Relaxed surfaces of Sr3In2O6 (I4/mmm)

Miller indices refer to the conventional cell with roughly a = 4.1 Å, c = 20.0 Å. A slab's termination, or an adsorbate's site, needn't be the most stable one. Unless it was free, the lattice is the bulk crystal's, which may come from another functional.

A (101) slab (6 In, 18 O and 9 Sr atoms), relaxed in r2SCAN with the first 11 atoms held:
33
Lattice="4.1195 0 0 -2.0597 10.394 0 0 0 26.8626" pbc="T T F"
O 0 1.201 11.738
In 2.06 1.594 11.817
O 2.06 3.618 12.226
Sr 2.06 5.928 12.693
O 0 7.968 13.106
Sr 2.06 9.578 13.431
O 2.06 0.793 13.757
Sr 0 2.834 14.169
O 0 5.143 14.636
In 0 7.168 15.045
O 2.06 7.56 15.125
O 0 2.018 7.7
In 2.06 2.49 7.978
O 2.06 4.328 8.848
O 0 8.322 8.905
Sr 2.06 6.705 8.991
Sr 2.06 10.322 9.312
O 2.06 1.266 9.691
Sr 0 3.724 10.302
O 0 5.979 10.861
In 0 8.052 11.005
O 2.06 8.461 11.055
O 0 0.3 15.807
In 2.06 0.709 15.857
O 2.06 2.782 16.001
Sr 2.06 5.038 16.56
O 0 7.496 17.172
Sr 2.06 8.834 17.551
Sr 0 2.056 17.871
O 2.06 0.44 17.957
O 0 4.433 18.014
In 0 6.272 18.885
O 2.06 6.744 19.163

A (100) slab (10 In, 30 O and 15 Sr atoms), relaxed in r2SCAN with the first 11 atoms held:
55
Lattice="4.1195 0 0 0 20.3758 0 0 0 23.639" pbc="T T F"
Sr 0 0 11.819
O 2.06 1.642 11.819
Sr 0 3.724 11.819
O 0 6.08 11.819
In 0 8.146 11.819
O 2.06 8.546 11.819
O 2.06 11.83 11.819
In 0 12.23 11.819
O 0 14.296 11.819
Sr 0 16.652 11.819
O 2.06 18.734 11.819
O 2.06 1.762 7.623
O 2.06 8.346 7.637
O 2.06 12.03 7.637
O 2.06 18.614 7.623
Sr 0 0 7.671
In 0 7.909 7.768
In 0 12.467 7.768
Sr 0 3.64 8.067
Sr 0 16.735 8.067
O 0 5.93 8.26
O 0 14.446 8.26
O 0 1.522 9.712
In 2.06 1.905 9.735
O 0 8.608 9.74
Sr 2.06 10.188 9.666
O 0 11.768 9.74
In 2.06 18.471 9.735
O 0 18.854 9.712
O 2.06 3.978 9.845
Sr 2.06 6.392 9.819
Sr 2.06 13.983 9.819
O 2.06 16.398 9.845
O 2.06 3.978 13.794
Sr 2.06 6.392 13.82
Sr 2.06 13.983 13.82
O 2.06 16.398 13.794
O 0 1.522 13.927
In 2.06 1.905 13.904
O 0 8.608 13.899
O 0 11.768 13.899
In 2.06 18.471 13.904
O 0 18.854 13.927
Sr 2.06 10.188 13.973
O 0 5.93 15.379
O 0 14.446 15.379
Sr 0 3.64 15.572
Sr 0 16.735 15.572
In 0 7.909 15.871
In 0 12.467 15.871
Sr 0 0 15.968
O 2.06 1.762 16.016
O 2.06 8.346 16.002
O 2.06 12.03 16.002
O 2.06 18.614 16.016

A (001) slab (4 In, 12 O and 6 Sr atoms), relaxed in r2SCAN:
22
Lattice="4.1195 0 0 0 4.1195 0 0 0 33.8031" pbc="T T F"
O 0.378 4.106 7.702
Sr 1.783 2.047 8.083
In 4.077 4.106 9.726
O 4.114 2.047 10.064
O 2.043 4.106 10.249
Sr 2.048 2.047 11.809
O 4.107 2.047 13.395
O 2.046 4.106 13.505
In 4.099 4.106 13.851
Sr 1.961 2.047 15.536
O 0.109 4.106 15.917
O 2.167 2.047 17.887
Sr 4.024 4.106 18.268
In 2.04 2.047 19.953
O 4.107 2.047 20.299
O 2.048 4.106 20.409
Sr 4.108 4.106 21.995
O 4.111 2.047 23.555
O 2.04 4.106 23.739
In 2.078 2.047 24.077
Sr 0.252 4.106 25.721
O 1.658 2.047 26.102

A (102) slab (12 In, 36 O and 18 Sr atoms), relaxed in r2SCAN with the first 28 atoms held:
66
Lattice="4.1195 0 0 0 21.9785 0 0 0 28.5211" pbc="T T F"
In 0 7.552 12.048
O 2.06 7.923 12.198
O 2.06 18.912 12.198
Sr 2.06 13.67 12.3
O 2.06 3.036 12.443
Sr 0 20.434 12.813
O 2.06 15.854 13.183
Sr 2.06 5.22 13.327
O 2.06 10.967 13.429
O 2.06 21.956 13.429
In 0 11.338 13.579
In 2.06 17.769 13.957
O 0 7.151 14.107
O 0 18.14 14.107
Sr 0 1.908 14.209
O 0 13.253 14.353
Sr 2.06 8.673 14.723
O 0 4.093 15.092
Sr 0 15.438 15.236
O 0 10.195 15.338
O 0 21.184 15.338
In 2.06 21.555 15.488
In 0 6.007 15.867
O 2.06 6.379 16.017
O 2.06 17.368 16.017
Sr 2.06 12.125 16.119
O 2.06 1.492 16.262
Sr 0 18.89 16.632
O 0 2.415 7.561
In 2.06 2.949 7.871
Sr 0 0.216 8.989
O 2.06 4.624 8.993
O 2.06 20.936 9.43
O 2.06 12.413 9.54
O 2.06 1.765 9.586
Sr 2.06 6.784 9.764
In 0 12.812 9.853
O 0 18.377 10.008
O 0 8.351 10.078
In 2.06 19.07 10.08
Sr 0 3.543 10.413
Sr 2.06 10.119 10.865
O 0 14.464 11.042
O 0 11.424 11.427
O 0 0.658 11.474
O 0 5.575 11.508
In 2.06 1.113 11.597
Sr 0 16.694 11.711
O 2.06 14.494 16.713
Sr 2.06 3.709 17.054
O 2.06 9.339 17.235
O 2.06 20.532 17.34
In 0 9.741 17.39
Sr 0 0.527 17.701
O 0 11.765 17.847
In 2.06 16.22 17.753
O 0 5.906 18.018
O 0 16.55 18.143
O 0 2.784 18.361
Sr 2.06 7.244 18.653
Sr 0 13.771 19.091
O 0 9.049 19.377
In 0 4.453 19.535
Sr 2.06 10.779 19.601
O 2.06 4.858 19.868
O 2.06 13.059 19.952
